Relaxed surfaces of Al10Co8Li5Na (P4mm)

Miller indices refer to the conventional cell with roughly a = 4.0 Å, c = 20.8 Å. A slab's termination, or an adsorbate's site, needn't be the most stable one. Unless it was free, the lattice is the bulk crystal's, which may come from another functional.

A (101) slab (60 Al, 48 Co, 30 Li and 6 Na atoms), relaxed in r2SCAN with the first 56 atoms held:
144
Lattice="8.0051 0 0 0.0734 21.8676 0 0 0 27.4639" pbc="T T F"
Co 3.819 2.387 11.564
Co 7.822 2.387 11.564
Al 3.856 14.099 11.709
Al 7.858 14.099 11.709
Al 1.818 3.767 11.821
Al 5.82 3.767 11.821
Co 1.855 15.465 11.964
Co 5.857 15.465 11.964
Li 3.819 5.723 12.185
Li 7.822 5.723 12.185
Al 3.856 16.888 12.228
Al 7.858 16.888 12.228
Co 1.855 18.285 12.489
Co 5.857 18.285 12.489
Al 3.856 19.68 12.748
Al 7.858 19.68 12.748
Li 1.818 9.633 12.913
Li 5.82 9.633 12.913
Co 1.855 21.073 13.007
Co 5.857 21.073 13.007
Al 3.782 0.607 13.268
Al 7.785 0.607 13.268
Li 3.819 11.772 13.311
Li 7.822 11.772 13.311
Co 1.781 2.021 13.532
Co 5.784 2.021 13.532
Al 1.818 13.701 13.671
Al 5.82 13.701 13.671
Al 3.782 3.422 13.792
Al 7.785 3.422 13.792
Co 3.819 15.099 13.931
Co 7.822 15.099 13.931
Li 1.781 5.356 14.152
Li 5.784 5.356 14.152
Al 1.818 16.517 14.195
Al 5.82 16.517 14.195
Co 3.819 17.919 14.456
Co 7.822 17.919 14.456
Na 3.782 7.894 14.625
Na 7.785 7.894 14.625
Al 1.818 19.312 14.715
Al 5.82 19.312 14.715
Co 3.819 20.707 14.975
Co 7.822 20.707 14.975
Al 1.745 0.238 15.235
Al 5.747 0.238 15.235
Li 1.781 11.406 15.279
Li 5.784 11.406 15.279
Co 3.746 1.655 15.499
Co 7.748 1.655 15.499
Al 3.782 13.367 15.644
Al 7.785 13.367 15.644
Al 1.745 3.034 15.756
Al 5.747 3.034 15.756
Co 1.781 14.733 15.898
Co 5.784 14.733 15.898
Li 1.896 13.523 6.881
Li 5.898 13.523 6.881
Al 3.902 15.126 7.677
Al 7.904 15.126 7.677
Co 1.903 16.341 8.091
Co 5.906 16.341 8.091
Al 3.901 17.729 8.264
Al 7.904 17.729 8.264
Li 1.84 10.781 8.374
Li 5.842 10.781 8.374
Co 1.9 19.049 8.615
Co 5.902 19.049 8.615
Al 3.897 20.445 8.769
Al 7.9 20.445 8.769
Co 1.902 21.804 9.119
Co 5.905 21.804 9.119
Li 3.866 12.731 9.167
Li 7.869 12.731 9.167
Al 3.833 1.314 9.281
Al 7.835 1.314 9.281
Co 1.835 2.694 9.638
Co 5.838 2.694 9.638
Al 3.836 3.998 9.742
Al 7.838 3.998 9.742
Li 1.827 5.832 9.677
Li 5.83 5.832 9.677
Al 1.876 14.52 9.676
Al 5.879 14.52 9.676
Co 3.883 15.866 10.032
Co 7.886 15.866 10.032
Al 1.878 17.279 10.281
Al 5.88 17.279 10.281
Na 3.832 8.746 10.416
Na 7.834 8.746 10.416
Co 3.881 18.666 10.563
Co 7.884 18.666 10.563
Al 1.878 20.06 10.786
Al 5.881 20.06 10.786
Co 3.883 21.437 11.076
Co 7.886 21.437 11.076
Li 1.848 12.139 11.225
Li 5.851 12.139 11.225
Al 1.809 0.971 11.308
Al 5.812 0.971 11.308
Li 3.752 4.984 16.222
Li 7.755 4.984 16.222
Al 3.791 16.153 16.158
Al 7.794 16.153 16.158
Co 1.791 17.554 16.387
Co 5.793 17.554 16.387
Al 3.796 18.932 16.679
Al 7.798 18.932 16.679
Co 1.793 20.325 16.9
Co 5.795 20.325 16.9
Li 1.759 8.97 17.028
Li 5.762 8.97 17.028
Al 3.796 21.712 17.183
Al 7.799 21.712 17.183
Co 1.718 1.255 17.426
Co 5.721 1.255 17.426
Al 1.762 13.115 17.714
Al 5.765 13.115 17.714
Al 3.725 2.608 17.775
Al 7.728 2.608 17.775
Li 3.77 11.285 17.846
Li 7.773 11.285 17.846
Co 3.764 14.423 17.828
Co 7.766 14.423 17.828
Al 1.767 15.806 18.181
Al 5.769 15.806 18.181
Li 1.732 4.436 18.297
Li 5.734 4.436 18.297
Co 3.771 17.186 18.347
Co 7.773 17.186 18.347
Al 1.777 18.548 18.692
Al 5.779 18.548 18.692
Co 3.774 19.945 18.852
Co 7.777 19.945 18.852
Na 3.749 6.977 19.028
Na 7.752 6.977 19.028
Al 1.772 21.272 19.197
Al 5.775 21.272 19.197
Co 3.697 0.793 19.369
Co 7.7 0.793 19.369
Al 1.699 2.022 19.778
Al 5.701 2.022 19.778
Li 3.707 3.656 20.538
Li 7.71 3.656 20.538

A (001) slab (40 Al, 32 Co, 20 Li and 4 Na atoms, net moment 0.1 μB), relaxed in r2SCAN with the first 72 atoms held:
96
Lattice="5.7121 0 0 0 11.2167 0 0 0 36.3183" pbc="T T F"
Al 2.856 0 12.944
Al 0 2.804 12.944
Al 2.856 5.608 12.944
Al 0 8.413 12.944
Al 0 0 12.977
Al 2.856 2.804 12.977
Al 0 5.608 12.977
Al 2.856 8.413 12.977
Co 1.428 1.402 14.366
Co 4.284 1.402 14.366
Co 1.428 4.206 14.366
Co 4.284 4.206 14.366
Co 1.428 7.01 14.366
Co 4.284 7.01 14.366
Co 1.428 9.815 14.366
Co 4.284 9.815 14.366
Al 0 0 15.813
Al 2.856 0 15.809
Al 0 2.804 15.809
Al 2.856 2.804 15.813
Al 0 5.608 15.813
Al 2.856 5.608 15.809
Al 0 8.413 15.809
Al 2.856 8.413 15.813
Co 1.428 1.402 17.235
Co 4.284 1.402 17.235
Co 1.428 4.206 17.235
Co 4.284 4.206 17.235
Co 1.428 7.01 17.235
Co 4.284 7.01 17.235
Co 1.428 9.815 17.235
Co 4.284 9.815 17.235
Al 0 0 18.653
Al 2.856 0 18.652
Al 0 2.804 18.652
Al 2.856 2.804 18.653
Al 0 5.608 18.653
Al 2.856 5.608 18.652
Al 0 8.413 18.652
Al 2.856 8.413 18.653
Co 1.428 1.402 20.07
Co 4.284 1.402 20.07
Co 1.428 4.206 20.07
Co 4.284 4.206 20.07
Co 1.428 7.01 20.07
Co 4.284 7.01 20.07
Co 1.428 9.815 20.07
Co 4.284 9.815 20.07
Al 0 0 21.496
Al 2.856 0 21.493
Al 0 2.804 21.493
Al 2.856 2.804 21.496
Al 0 5.608 21.496
Al 2.856 5.608 21.493
Al 0 8.413 21.493
Al 2.856 8.413 21.496
Co 1.428 1.402 22.934
Co 4.284 1.402 22.934
Co 1.428 4.206 22.934
Co 4.284 4.206 22.934
Co 1.428 7.01 22.934
Co 4.284 7.01 22.934
Co 1.428 9.815 22.934
Co 4.284 9.815 22.934
Al 2.856 0 24.337
Al 0 2.804 24.337
Al 2.856 5.608 24.337
Al 0 8.413 24.337
Al 0 0 24.359
Al 2.856 2.804 24.359
Al 0 5.608 24.359
Al 2.856 8.413 24.359
Na 0 5.785 8.241
Na 2.856 8.233 8.247
Li 2.856 3.699 8.548
Li 0 10.323 8.55
Li 2.856 0.492 8.615
Li 0 2.315 8.616
Li 1.428 1.402 10.971
Li 4.284 1.402 10.971
Li 1.397 4.205 10.978
Li 4.315 4.205 10.978
Li 1.428 7.01 10.963
Li 4.284 7.01 10.963
Li 1.459 9.816 10.979
Li 4.253 9.816 10.979
Li 1.441 1.401 26.29
Li 4.271 1.401 26.29
Li 1.428 4.206 26.307
Li 4.284 4.206 26.307
Li 1.415 7.01 26.29
Li 4.297 7.01 26.29
Li 1.428 9.814 26.313
Li 4.284 9.814 26.313
Na 2.856 8.527 28.923
Na 0 11.092 28.924

A (100) slab (60 Al, 48 Co, 30 Li and 6 Na atoms), relaxed in r2SCAN with the first 48 atoms held:
144
Lattice="8.0051 0 0 -4.0026 21.4983 0 0 0 24.8247" pbc="T T F"
Al 1.891 0.008 11.412
Al 5.894 0.008 11.412
Co -0.11 1.426 11.412
Co 3.893 1.426 11.412
Al 1.891 2.849 11.412
Al 5.894 2.849 11.412
Co -0.11 4.291 11.412
Co 3.893 4.291 11.412
Al 1.891 5.694 11.412
Al 5.894 5.694 11.412
Li -0.11 7.683 11.412
Li 3.893 7.683 11.412
Li -2.111 11.661 11.412
Li 1.891 11.661 11.412
Li -0.11 13.837 11.412
Li 3.893 13.837 11.412
Al -2.111 15.799 11.412
Al 1.891 15.799 11.412
Co -0.11 17.221 11.412
Co 3.893 17.221 11.412
Al -2.111 18.664 11.412
Al 1.891 18.664 11.412
Co -0.11 20.089 11.412
Co 3.893 20.089 11.412
Al 3.856 0.009 13.413
Al 7.858 0.009 13.413
Co 1.855 1.426 13.413
Co 5.857 1.426 13.413
Al -0.147 2.852 13.413
Al 3.856 2.852 13.413
Co 1.855 4.291 13.413
Co 5.857 4.291 13.413
Al -0.147 5.716 13.413
Al 3.856 5.716 13.413
Li 1.855 7.683 13.413
Li 5.857 7.683 13.413
Na -0.147 10.265 13.413
Na 3.856 10.265 13.413
Li -2.148 13.837 13.413
Li 1.855 13.837 13.413
Al -0.147 15.831 13.413
Al 3.856 15.831 13.413
Co -2.148 17.221 13.413
Co 1.855 17.221 13.413
Al -0.147 18.668 13.413
Al 3.856 18.668 13.413
Co -2.148 20.089 13.413
Co 1.855 20.089 13.413
Li -2.077 11.903 6.787
Li 1.926 11.903 6.787
Li -0.08 14.349 6.796
Li 3.923 14.349 6.796
Li -0.083 7.313 6.88
Li 3.92 7.313 6.88
Al 1.923 5.483 7.312
Al 5.926 5.483 7.312
Al -2.076 16.051 7.303
Al 1.926 16.051 7.303
Al 1.921 0.012 7.363
Al 5.924 0.012 7.363
Al 1.926 2.79 7.373
Al 5.928 2.79 7.373
Al -2.076 18.735 7.369
Al 1.927 18.735 7.369
Co -0.075 1.413 7.46
Co 3.927 1.413 7.46
Co -0.076 4.195 7.461
Co 3.927 4.195 7.461
Co -0.075 17.329 7.457
Co 3.928 17.329 7.457
Co -0.074 20.111 7.459
Co 3.929 20.111 7.459
Na -0.094 10.339 9.086
Na 3.908 10.339 9.086
Li 1.903 7.622 9.232
Li 5.906 7.622 9.232
Li -2.101 13.827 9.171
Li 1.902 13.827 9.171
Al 3.91 0.012 9.412
Al 7.912 0.012 9.412
Al -0.092 2.837 9.425
Al 3.91 2.837 9.425
Al -0.092 5.682 9.369
Al 3.911 5.682 9.369
Al -0.089 15.865 9.357
Al 3.913 15.865 9.357
Al -0.091 18.687 9.422
Al 3.911 18.687 9.422
Co 1.911 1.419 9.451
Co 5.913 1.419 9.451
Co 1.913 4.263 9.456
Co 5.915 4.263 9.456
Co -2.087 17.257 9.457
Co 1.915 17.257 9.457
Co -2.092 20.103 9.451
Co 1.911 20.103 9.451
Al 1.838 0.004 15.411
Al 5.84 0.004 15.411
Co -0.165 1.411 15.374
Co 3.837 1.411 15.374
Al 1.837 2.829 15.4
Al 5.84 2.829 15.4
Co -0.168 4.254 15.366
Co 3.834 4.254 15.366
Co -0.17 17.242 15.375
Co 3.832 17.242 15.375
Al -2.167 18.675 15.401
Al 1.836 18.675 15.401
Co -0.166 20.093 15.374
Co 3.837 20.093 15.374
Al 1.836 5.665 15.458
Al 5.839 5.665 15.458
Al -2.168 15.831 15.458
Al 1.835 15.831 15.458
Li -2.163 11.831 15.625
Li 1.84 11.831 15.625
Li -0.161 13.953 15.598
Li 3.842 13.953 15.598
Li -0.157 7.68 15.651
Li 3.845 7.68 15.651
Co 1.82 1.404 17.364
Co 5.822 1.404 17.364
Co 1.821 4.185 17.361
Co 5.823 4.185 17.361
Co -2.183 17.317 17.368
Co 1.82 17.317 17.368
Co -2.182 20.1 17.362
Co 1.82 20.1 17.362
Al 3.826 0.004 17.463
Al 7.829 0.004 17.463
Al -0.181 2.783 17.452
Al 3.822 2.783 17.452
Al -0.179 5.472 17.511
Al 3.823 5.472 17.511
Al -0.179 16.053 17.539
Al 3.823 16.053 17.539
Al -0.18 18.73 17.456
Al 3.823 18.73 17.456
Na -0.171 10.308 17.81
Na 3.832 10.308 17.81
Li -2.176 14.172 17.898
Li 1.826 14.172 17.898
Li 1.827 7.211 18
Li 5.83 7.211 18

A (102) slab (60 Al, 48 Co, 30 Li and 6 Na atoms), relaxed in r2SCAN with the first 84 atoms held:
144
Lattice="8.0051 0 0 -3.8558 22.9399 0 0 0 29.5498" pbc="T T F"
Co -2.075 22.772 11.58
Co 1.928 22.772 11.58
Al -0.147 12.044 11.856
Al 3.856 12.044 11.856
Al -2.111 18.061 11.961
Al 1.891 18.061 11.961
Al 3.782 1.168 12.077
Al 7.785 1.168 12.077
Li 1.818 7.438 12.277
Li 5.82 7.438 12.277
Co -2.148 13.346 12.341
Co 1.855 13.346 12.341
Co -0.11 19.39 12.456
Co 3.893 19.39 12.456
Li 1.781 3.012 12.764
Li 5.784 3.012 12.764
Al -0.147 14.702 12.846
Al 3.856 14.702 12.846
Li -0.183 9.477 13.036
Li 3.819 9.477 13.036
Al -2.111 20.723 12.952
Al 1.891 20.723 12.952
Co -2.148 16.034 13.342
Co 1.855 16.034 13.342
Co -0.11 22.074 13.455
Co 3.893 22.074 13.455
Na -0.22 5.431 13.665
Na 3.782 5.431 13.665
Al 1.818 11.316 13.72
Al 5.82 11.316 13.72
Al -0.147 17.364 13.837
Al 3.856 17.364 13.837
Al 1.745 0.449 13.945
Al 5.747 0.449 13.945
Co -0.183 12.648 14.216
Co 3.819 12.648 14.216
Co -2.148 18.692 14.331
Co 1.855 18.692 14.331
Li -0.257 2.314 14.639
Li 3.746 2.314 14.639
Al -2.185 14 14.72
Al 1.818 14 14.72
Al -0.147 20.028 14.829
Al 3.856 20.028 14.829
Li 1.781 8.778 14.911
Li 5.784 8.778 14.911
Co -0.183 15.336 15.217
Co 3.819 15.336 15.217
Co -2.148 21.376 15.331
Co 1.855 21.376 15.331
Al -0.22 10.648 15.607
Al 3.782 10.648 15.607
Al -2.185 16.664 15.712
Al 1.818 16.664 15.712
Al -0.147 22.711 15.828
Al 3.856 22.711 15.828
Li 1.745 6.041 16.027
Li 5.747 6.041 16.027
Co 1.781 11.95 16.092
Co 5.784 11.95 16.092
Co -0.183 17.993 16.206
Co 3.819 17.993 16.206
Li 1.708 1.615 16.514
Li 5.71 1.615 16.514
Al -0.22 13.306 16.596
Al 3.782 13.306 16.596
Al -2.185 19.327 16.703
Al 1.818 19.327 16.703
Li -0.257 8.08 16.786
Li 3.746 8.08 16.786
Co -2.221 14.638 17.092
Co 1.781 14.638 17.092
Co -0.183 20.678 17.206
Co 3.819 20.678 17.206
Na -0.293 4.035 17.415
Na 3.709 4.035 17.415
Al 1.745 9.919 17.471
Al 5.747 9.919 17.471
Al -0.22 15.967 17.587
Al 3.782 15.967 17.587
Al -2.185 21.993 17.695
Al 1.818 21.993 17.695
Co -0.257 11.252 17.967
Co 3.746 11.252 17.967
Li 1.908 12.43 6.919
Li 5.91 12.43 6.919
Li 1.84 9.573 7.815
Li 5.843 9.573 7.815
Al -0.09 13.76 8.062
Al 3.913 13.76 8.062
Co -2.087 14.884 8.673
Co 1.915 14.884 8.673
Li -0.134 11.152 9.112
Li 3.869 11.152 9.112
Al -0.09 16.218 9.085
Al 3.912 16.218 9.085
Co -2.091 17.455 9.65
Co 1.912 17.455 9.65
Na -0.17 7.505 9.691
Na 3.833 7.505 9.691
Al -2.12 12.812 9.918
Al 1.882 12.812 9.918
Al -0.091 18.806 10.038
Al 3.911 18.806 10.038
Co -0.113 14.074 10.504
Co 3.89 14.074 10.504
Co -2.087 20.095 10.612
Co 1.916 20.095 10.612
Li 1.848 10.193 11.03
Li 5.851 10.193 11.03
Al -2.118 15.422 10.993
Al 1.885 15.422 10.993
Al -0.079 21.442 11.033
Al 3.923 21.442 11.033
Co -0.113 16.74 11.507
Co 3.89 16.74 11.507
Co -2.216 17.285 18.04
Co 1.786 17.285 18.04
Li 3.679 0.809 18.444
Li 7.681 0.809 18.444
Al 1.752 12.586 18.513
Al 5.755 12.586 18.513
Al -0.21 18.604 18.555
Al 3.793 18.604 18.555
Co -0.242 13.934 18.939
Co 3.761 13.934 18.939
Co -2.213 19.937 19.025
Co 1.789 19.937 19.025
Al -2.236 15.225 19.509
Al 1.766 15.225 19.509
Al -0.207 21.234 19.625
Al 3.796 21.234 19.625
Co -0.236 16.574 19.903
Co 3.767 16.574 19.903
Li 1.656 0.023 20.459
Li 5.658 0.023 20.459
Al -2.235 17.824 20.458
Al 1.768 17.824 20.458
Co -0.235 19.153 20.866
Co 3.768 19.153 20.866
Al -2.231 20.312 21.464
Al 1.771 20.312 21.464
Li -0.224 21.68 22.563
Li 3.778 21.68 22.563

A (102) slab (60 Al, 48 Co, 30 Li and 6 Na atoms), relaxed in r2SCAN with the first 84 atoms held:
144
Lattice="8.0051 0 0 -3.8558 22.9399 0 0 0 29.5498" pbc="T T F"
Co -2.075 22.772 11.58
Co 1.928 22.772 11.58
Al -0.147 12.044 11.856
Al 3.856 12.044 11.856
Al -2.111 18.061 11.961
Al 1.891 18.061 11.961
Al 3.782 1.168 12.077
Al 7.785 1.168 12.077
Li 1.818 7.438 12.277
Li 5.82 7.438 12.277
Co -2.148 13.346 12.341
Co 1.855 13.346 12.341
Co -0.11 19.39 12.456
Co 3.893 19.39 12.456
Li 1.781 3.012 12.764
Li 5.784 3.012 12.764
Al -0.147 14.702 12.846
Al 3.856 14.702 12.846
Li -0.183 9.477 13.036
Li 3.819 9.477 13.036
Al -2.111 20.723 12.952
Al 1.891 20.723 12.952
Co -2.148 16.034 13.342
Co 1.855 16.034 13.342
Co -0.11 22.074 13.455
Co 3.893 22.074 13.455
Na -0.22 5.431 13.665
Na 3.782 5.431 13.665
Al 1.818 11.316 13.72
Al 5.82 11.316 13.72
Al -0.147 17.364 13.837
Al 3.856 17.364 13.837
Al 1.745 0.449 13.945
Al 5.747 0.449 13.945
Co -0.183 12.648 14.216
Co 3.819 12.648 14.216
Co -2.148 18.692 14.331
Co 1.855 18.692 14.331
Li -0.257 2.314 14.639
Li 3.746 2.314 14.639
Al -2.185 14 14.72
Al 1.818 14 14.72
Al -0.147 20.028 14.829
Al 3.856 20.028 14.829
Li 1.781 8.778 14.911
Li 5.784 8.778 14.911
Co -0.183 15.336 15.217
Co 3.819 15.336 15.217
Co -2.148 21.376 15.331
Co 1.855 21.376 15.331
Al -0.22 10.648 15.607
Al 3.782 10.648 15.607
Al -2.185 16.664 15.712
Al 1.818 16.664 15.712
Al -0.147 22.711 15.828
Al 3.856 22.711 15.828
Li 1.745 6.041 16.027
Li 5.747 6.041 16.027
Co 1.781 11.95 16.092
Co 5.784 11.95 16.092
Co -0.183 17.993 16.206
Co 3.819 17.993 16.206
Li 1.708 1.615 16.514
Li 5.71 1.615 16.514
Al -0.22 13.306 16.596
Al 3.782 13.306 16.596
Al -2.185 19.327 16.703
Al 1.818 19.327 16.703
Li -0.257 8.08 16.786
Li 3.746 8.08 16.786
Co -2.221 14.638 17.092
Co 1.781 14.638 17.092
Co -0.183 20.678 17.206
Co 3.819 20.678 17.206
Na -0.293 4.035 17.415
Na 3.709 4.035 17.415
Al 1.745 9.919 17.471
Al 5.747 9.919 17.471
Al -0.22 15.967 17.587
Al 3.782 15.967 17.587
Al -2.185 21.993 17.695
Al 1.818 21.993 17.695
Co -0.257 11.252 17.967
Co 3.746 11.252 17.967
Li 1.897 12.353 6.98
Li 5.9 12.353 6.98
Al -0.099 13.717 8.08
Al 3.904 13.717 8.08
Co -2.095 14.875 8.682
Co 1.907 14.875 8.682
Li -0.131 11.062 9.083
Li 3.872 11.062 9.083
Al -0.095 16.206 9.088
Al 3.907 16.206 9.088
Co -2.095 17.452 9.649
Co 1.908 17.452 9.649
Al -2.124 12.793 9.919
Al 1.879 12.793 9.919
Al -0.094 18.802 10.039
Al 3.908 18.802 10.039
Co -0.117 14.093 10.521
Co 3.885 14.093 10.521
Co -2.09 20.093 10.61
Co 1.913 20.093 10.61
Al -2.121 15.423 10.994
Al 1.881 15.423 10.994
Al -0.081 21.436 11.035
Al 3.921 21.436 11.035
Li 1.849 10.275 11.102
Li 5.852 10.275 11.102
Co -0.115 16.743 11.508
Co 3.888 16.743 11.508
Co -2.22 17.289 18.043
Co 1.783 17.289 18.043
Li 3.678 0.81 18.424
Li 7.681 0.81 18.424
Al 1.751 12.587 18.508
Al 5.754 12.587 18.508
Al -0.213 18.607 18.561
Al 3.789 18.607 18.561
Li 1.742 7.355 18.777
Li 5.745 7.355 18.777
Co -0.247 13.933 18.935
Co 3.755 13.933 18.935
Co -2.218 19.957 19.039
Co 1.785 19.957 19.039
Al -2.24 15.227 19.509
Al 1.762 15.227 19.509
Al -0.213 21.224 19.613
Al 3.79 21.224 19.613
Co -0.239 16.578 19.907
Co 3.764 16.578 19.907
Li 1.646 0.026 20.411
Li 5.648 0.026 20.411
Al -2.242 17.837 20.464
Al 1.76 17.837 20.464
Co -0.245 19.174 20.883
Co 3.757 19.174 20.883
Na -0.386 2.634 21.032
Na 3.616 2.634 21.032
Al -2.24 20.337 21.489
Al 1.762 20.337 21.489
Li -0.23 21.88 22.47
Li 3.773 21.88 22.47
